Relaxed structures from a DFT study of an ordered monolayer of the phosphonic acid C2H7O3P (R-PO(OH)2 → RPO3H* + ½ H2, R = ethyl) on bare Mo(110)

They can include metastable forms, forms that only their symmetry keeps from distorting, and reference structures, such as a clean host or a free molecule. Many lattices were held, and may come from another functional. Learned potentials proposed many of the starting structures, and made any amorphous part.

A slab (2 C, 6 H, 12 Mo, 3 O and 1 P atoms), relaxed in rev-vdW-DF2 with the first 6 atoms held:
24
Lattice="0.9076 5.1342 0 -3.6304 2.5671 0 0 0 30" pbc="T T F"
Mo -1.815 1.284 1
Mo -2.723 3.851 1
Mo 0 3.851 1
Mo 0 0 3.223
Mo -0.908 2.567 3.223
Mo -1.815 5.134 3.223
Mo -1.813 1.287 5.447
Mo -2.724 3.851 5.437
Mo 0 3.851 5.458
Mo -0.91 2.57 7.6
Mo -1.823 5.135 7.602
Mo -2.72 7.69 7.649
O -1.812 4.991 9.812
O 0.757 5.039 9.827
H 0.305 2.382 10.042
O -0.632 2.801 9.974
P -0.516 4.378 10.34
C -0.533 4.457 12.146
H -1.972 1.442 12.179
H -0.247 1.125 12.403
H 0.258 3.79 12.528
H -1.497 4.03 12.473
C -0.346 5.891 12.654
H -0.474 5.942 13.747

A slab (2 C, 6 H, 12 Mo, 3 O and 1 P atoms), relaxed in rev-vdW-DF2 with the first 6 atoms held:
24
Lattice="0.9076 5.1342 0 -3.6304 2.5671 0 0 0 30" pbc="T T F"
Mo -1.815 1.284 1
Mo -2.723 3.851 1
Mo 0 3.851 1
Mo 0 0 3.223
Mo -0.908 2.567 3.223
Mo -1.815 5.134 3.223
Mo -2.728 3.841 5.444
Mo 0.005 3.859 5.444
Mo -1.815 1.283 5.467
Mo -0.938 2.572 7.566
Mo -1.792 5.131 7.551
Mo -3.615 2.586 7.724
O -0.52 1.429 9.527
O -2.155 6.149 9.599
H 0.085 4.136 10.413
P -0.818 6.128 10.392
O -0.531 4.688 10.994
H -2.149 3.04 11.449
C -1.92 2.037 11.839
H 0.212 2.332 12.214
H -1.91 6.812 12.37
C -0.702 2.067 12.766
H -0.54 1.09 13.244
H -0.849 2.819 13.556

A slab (2 C, 6 H, 12 Mo, 3 O and 1 P atoms), relaxed in rev-vdW-DF2 with the first 6 atoms held:
24
Lattice="0.9076 5.1342 0 -3.6304 2.5671 0 0 0 30" pbc="T T F"
Mo -1.815 1.284 1
Mo -2.723 3.851 1
Mo 0 3.851 1
Mo 0 0 3.223
Mo -0.908 2.567 3.223
Mo -1.815 5.134 3.223
Mo -2.724 3.849 5.423
Mo -1.814 1.284 5.463
Mo 0.001 3.85 5.464
Mo -0.913 2.565 7.536
Mo -1.834 5.136 7.647
Mo -3.613 2.573 7.674
O -0.11 0.218 9.792
O -1.744 5.02 9.806
H -3.044 5.451 10.504
P -0.415 4.84 10.578
O -0.235 3.311 10.953
H -1.762 1.632 11.813
C -0.601 5.74 12.121
H -3.019 3.519 12.477
H -1.48 5.317 12.637
C -0.276 0.605 13.027
H -2.788 7.301 13.422
H -0.433 1.282 13.881

A slab (4 C, 12 H, 28 Mo, 6 O and 2 P atoms), relaxed in rev-vdW-DF2 with the first 14 atoms held:
52
Lattice="4.538 10.2683 0 -3.6304 2.5671 0 0 0 30" pbc="T T F"
Mo -1.815 1.284 1
Mo -2.723 3.851 1
Mo 0 3.851 1
Mo -0.908 6.418 1
Mo 1.815 6.418 1
Mo 0.908 8.985 1
Mo 3.63 8.985 1
Mo 0 0 3.223
Mo -0.908 2.567 3.223
Mo -1.815 5.134 3.223
Mo 0.908 5.134 3.223
Mo 0 7.701 3.223
Mo 2.723 7.701 3.223
Mo 1.815 10.268 3.223
Mo -0.901 6.416 5.417
Mo 3.619 8.98 5.449
Mo -1.808 1.289 5.468
Mo -2.733 3.855 5.481
Mo -0.012 3.852 5.474
Mo 1.821 6.407 5.464
Mo 0.911 8.981 5.47
Mo 0.909 5.148 7.536
Mo -0.023 0.02 7.569
Mo -1.808 5.152 7.588
Mo 0.027 7.666 7.647
Mo 2.762 7.736 7.625
Mo 1.823 10.231 7.613
Mo -0.907 2.604 7.753
O 0.602 2.576 9.519
O 0.312 10.296 9.518
O -2.502 2.625 9.618
O 0.393 7.752 9.852
H -1.534 1.442 10.446
P -2.988 3.877 10.41
H 1.517 6.954 10.53
P 0.097 9.12 10.512
H -0.048 4.466 10.811
O -0.802 1.053 11.021
O 2.272 6.558 11.107
H -0.925 5.967 11.173
H 2.205 9.354 11.512
C -0.679 4.967 11.56
C -1.955 4.169 11.86
C 1.182 9.35 11.924
H 0.905 11.514 12.065
H -1.732 3.183 12.305
H -0.086 5.089 12.48
H -2.595 4.71 12.577
H 1.092 8.452 12.558
C 0.91 10.629 12.72
H -0.061 10.581 13.232
H 1.694 10.771 13.48

A slab (4 C, 12 H, 28 Mo, 6 O and 2 P atoms), relaxed in rev-vdW-DF2 with the first 14 atoms held:
52
Lattice="4.538 10.2683 0 -3.6304 2.5671 0 0 0 30" pbc="T T F"
Mo -1.815 1.284 1
Mo -2.723 3.851 1
Mo 0 3.851 1
Mo -0.908 6.418 1
Mo 1.815 6.418 1
Mo 0.908 8.985 1
Mo 3.63 8.985 1
Mo 0 0 3.223
Mo -0.908 2.567 3.223
Mo -1.815 5.134 3.223
Mo 0.908 5.134 3.223
Mo 0 7.701 3.223
Mo 2.723 7.701 3.223
Mo 1.815 10.268 3.223
Mo -2.724 3.851 5.447
Mo 0.909 8.981 5.42
Mo -1.817 1.285 5.469
Mo 0 3.849 5.458
Mo -0.909 6.416 5.466
Mo 1.818 6.424 5.464
Mo 3.626 8.977 5.468
Mo 2.727 7.707 7.537
Mo -0.001 0.015 7.609
Mo -0.92 2.564 7.612
Mo 0.907 5.147 7.613
Mo 0.01 7.725 7.638
Mo -1.802 5.143 7.667
Mo 1.806 10.236 7.699
O -3.508 2.628 9.817
O 1.041 5.185 9.829
O -1.791 5.311 9.845
O 1.838 10.459 9.84
O -1.055 2.237 10.012
O -0.137 7.347 10.035
H -0.352 1.485 10.069
H 0.545 6.572 10.077
P -1.597 6.725 10.375
P 2.03 11.877 10.362
H 3.34 9.007 12.089
H -0.247 3.913 12.182
C -1.705 6.721 12.178
C 1.883 11.83 12.161
H 0.615 10.063 12.278
H 0.648 2.412 12.451
H -2.619 2.604 12.524
H 1.993 5.209 12.497
H -0.81 6.21 12.573
C 0.586 11.121 12.579
H 2.769 11.315 12.569
C 0.638 3.489 12.679
H 0.446 11.175 13.67
H 0.53 3.613 13.768

A slab (4 C, 12 H, 28 Mo, 6 O and 2 P atoms), relaxed in rev-vdW-DF2 with the first 14 atoms held:
52
Lattice="4.538 10.2683 0 -3.6304 2.5671 0 0 0 30" pbc="T T F"
Mo -1.815 1.284 1
Mo -2.723 3.851 1
Mo 0 3.851 1
Mo -0.908 6.418 1
Mo 1.815 6.418 1
Mo 0.908 8.985 1
Mo 3.63 8.985 1
Mo 0 0 3.223
Mo -0.908 2.567 3.223
Mo -1.815 5.134 3.223
Mo 0.908 5.134 3.223
Mo 0 7.701 3.223
Mo 2.723 7.701 3.223
Mo 1.815 10.268 3.223
Mo -1.812 1.294 5.449
Mo -0.905 6.411 5.419
Mo -2.714 3.85 5.468
Mo 0.011 3.849 5.464
Mo 1.809 6.429 5.475
Mo 0.902 8.988 5.481
Mo 3.628 8.977 5.468
Mo 0.894 5.136 7.539
Mo -0.936 2.52 7.619
Mo -3.581 2.572 7.62
Mo -0.021 7.696 7.595
Mo 1.785 10.29 7.567
Mo -1.765 5.118 7.657
Mo 2.7 7.698 7.771
O -0.523 1.368 9.49
O -0.383 8.836 9.537
O 2.168 9.151 9.562
O -1.767 4.777 9.881
P 0.856 9.183 10.398
H 0.213 11.249 10.423
P 0.467 1.999 10.51
H -0.677 3.953 10.505
H 1.191 6.208 10.734
O -0.066 3.354 11.088
O 0.662 10.623 11.057
H -0.479 6.572 11.217
C 0.572 6.641 11.534
H -2.578 2.559 11.637
C 0.96 8.095 11.832
C -3.088 3.485 11.949
H -0.508 0.647 12.161
H 1.99 8.177 12.219
H 0.705 6.025 12.438
H 0.29 8.532 12.591
H -1.389 4.403 12.975
C -2.427 4.111 13.183
H 0.651 2.434 13.516
H -2.415 3.385 14.01

A slab (4 C, 12 H, 28 Mo, 6 O and 2 P atoms), relaxed in rev-vdW-DF2 with the first 14 atoms held:
52
Lattice="-9.076 2.5671 0 -0.9076 -5.1342 0 0 0 30" pbc="T T F"
Mo -2.723 -3.851 1
Mo -9.076 -1.284 1
Mo -6.353 -1.284 1
Mo -3.63 -1.284 1
Mo -0.908 -1.284 1
Mo -7.261 1.283 1
Mo -4.538 1.284 1
Mo -7.261 -2.567 3.223
Mo -4.538 -2.567 3.223
Mo -1.815 -2.567 3.223
Mo -8.168 0 3.223
Mo -5.446 0 3.223
Mo -2.723 0 3.223
Mo 0 0 3.223
Mo -5.442 -3.84 5.449
Mo -6.37 -1.265 5.45
Mo -2.707 -3.865 5.451
Mo -9.077 -1.286 5.462
Mo -3.635 -1.281 5.451
Mo -0.901 -1.298 5.451
Mo -7.258 1.282 5.481
Mo -4.555 -2.555 7.538
Mo -9.978 -2.566 7.633
Mo -7.251 -2.588 7.621
Mo -1.841 -2.578 7.622
Mo -2.725 0.025 7.593
Mo -8.183 0.007 7.675
Mo -5.404 -0.025 7.657
O -5.429 0.016 9.806
O -0.911 -4.922 9.887
O -2.274 -2.697 9.863
O -8.024 0.069 9.856
O -7.495 -2.882 9.983
O -2.532 0.133 9.982
H -8.412 -2.446 10.084
H -2.433 -0.854 10.139
P -6.698 0.655 10.345
P -2.116 -4.126 10.383
C -2.118 -4.082 12.188
C -6.631 0.624 12.152
H -6.02 -2.95 12.349
H -0.744 -2.392 12.306
H -4.465 0.531 12.308
H -3.036 -3.552 12.492
H -9.033 -1.399 12.484
H -6.798 -0.422 12.459
H -7.483 1.214 12.534
H -1.296 0.014 12.555
C -0.863 -3.397 12.74
C -5.293 1.15 12.685
H -0.917 -3.305 13.836
H -5.275 1.134 13.786

A slab (2 C, 6 H, 16 Mo, 3 O and 1 P atoms), relaxed in rev-vdW-DF2 with the first 8 atoms held:
28
Lattice="5.4456 0 0 -1.8152 5.1342 0 0 0 30" pbc="T T F"
Mo 0.908 1.284 1
Mo 3.63 1.284 1
Mo 0 3.851 1
Mo 2.723 3.851 1
Mo 0 0 3.223
Mo 2.723 0 3.223
Mo -0.908 2.567 3.223
Mo 1.815 2.567 3.223
Mo 0 3.853 5.444
Mo 0.908 1.284 5.466
Mo 3.629 1.281 5.458
Mo 2.724 3.853 5.452
Mo -0.923 2.622 7.576
Mo 1.815 2.564 7.649
Mo 0.929 5.071 7.591
Mo 5.427 0.009 7.661
O 2.314 1.189 9.435
O 4.875 1.355 9.459
H 3.481 3.611 9.99
P 3.572 1.517 10.292
O 3.477 3.015 10.818
H 0.824 3.875 10.944
C 3.601 0.516 11.794
C 0.722 4.547 11.809
H -0.29 4.975 11.778
H 4.614 0.092 11.876
H 3.465 1.216 12.634
H 0.819 3.946 12.726

A slab (2 C, 6 H, 16 Mo, 3 O and 1 P atoms), relaxed in rev-vdW-DF2 with the first 8 atoms held:
28
Lattice="-5.4456 0 0 -0.9076 -5.1342 0 0 0 30" pbc="T T F"
Mo -5.446 -3.851 1
Mo -2.723 -3.851 1
Mo -3.63 -1.284 1
Mo -0.908 -1.284 1
Mo -4.538 -2.567 3.223
Mo -1.815 -2.567 3.223
Mo -2.723 0 3.223
Mo 0 0 3.223
Mo -5.46 -3.861 5.461
Mo -2.711 -3.842 5.461
Mo -3.629 -1.283 5.463
Mo -0.909 -1.284 5.45
Mo -4.613 -2.537 7.547
Mo -2.645 -0.035 7.564
Mo -0.935 -5.076 7.695
Mo -1.794 -2.611 7.695
O -3.26 -2.498 9.435
O -3.976 -0.031 9.442
H -0.376 -2.093 10.057
P -3.847 -1.334 10.277
O -5.262 -1.79 10.849
H -1.93 -0.559 11.393
C -2.869 -1.02 11.745
H -2.076 -3.042 11.963
H -3.413 -0.256 12.326
C -2.6 -2.286 12.567
H -3.54 -2.725 12.935
H -1.967 -2.047 13.434

A slab (2 C, 6 H, 16 Mo, 3 O and 1 P atoms), relaxed in rev-vdW-DF2 with the first 8 atoms held:
28
Lattice="-5.4456 0 0 -0.9076 -5.1342 0 0 0 30" pbc="T T F"
Mo -5.446 -3.851 1
Mo -2.723 -3.851 1
Mo -3.63 -1.284 1
Mo -0.908 -1.284 1
Mo -4.538 -2.567 3.223
Mo -1.815 -2.567 3.223
Mo -2.723 0 3.223
Mo 0 0 3.223
Mo -2.705 -3.861 5.449
Mo -5.446 -3.844 5.457
Mo -3.632 -1.283 5.471
Mo -0.919 -1.275 5.464
Mo -4.528 -2.568 7.537
Mo -3.654 -5.108 7.602
Mo -1.792 -2.588 7.67
Mo -0.018 -0.015 7.681
O -1.734 -2.41 9.841
O -0.126 -0.322 9.904
O -2.653 -0.009 9.973
H -3.578 -0.329 10.162
P -1.41 -1.018 10.37
C -1.436 -1.089 12.175
H -3.063 -2.543 12.278
H -0.619 -1.774 12.462
H -3.585 -0.854 12.513
H -1.177 -0.086 12.555
C -2.782 -1.577 12.728
H -2.733 -1.702 13.82

A slab (2 C, 6 H, 16 Mo, 3 O and 1 P atoms), relaxed in rev-vdW-DF2 with the first 8 atoms held:
28
Lattice="5.4456 0 0 -1.8152 5.1342 0 0 0 30" pbc="T T F"
Mo 0.908 1.284 1
Mo 3.63 1.284 1
Mo 0 3.851 1
Mo 2.723 3.851 1
Mo 0 0 3.223
Mo 2.723 0 3.223
Mo -0.908 2.567 3.223
Mo 1.815 2.567 3.223
Mo 0.013 3.846 5.419
Mo 0.903 1.282 5.479
Mo 3.619 1.294 5.456
Mo 2.726 3.854 5.48
Mo -1.789 5.109 7.53
Mo 1.764 2.58 7.601
Mo 2.733 0.011 7.682
Mo 4.529 2.56 7.69
O 4.39 2.405 9.842
O 2.941 0.201 9.907
O 1.822 2.466 10.005
H 1.785 3.441 10.204
P 3.186 1.639 10.381
C 3.303 1.63 12.184
H 4.847 0.079 12.264
H 0.03 1.738 12.263
H 3.149 2.664 12.541
H 2.473 1.018 12.571
C 4.667 1.098 12.644
H 4.724 1.068 13.743
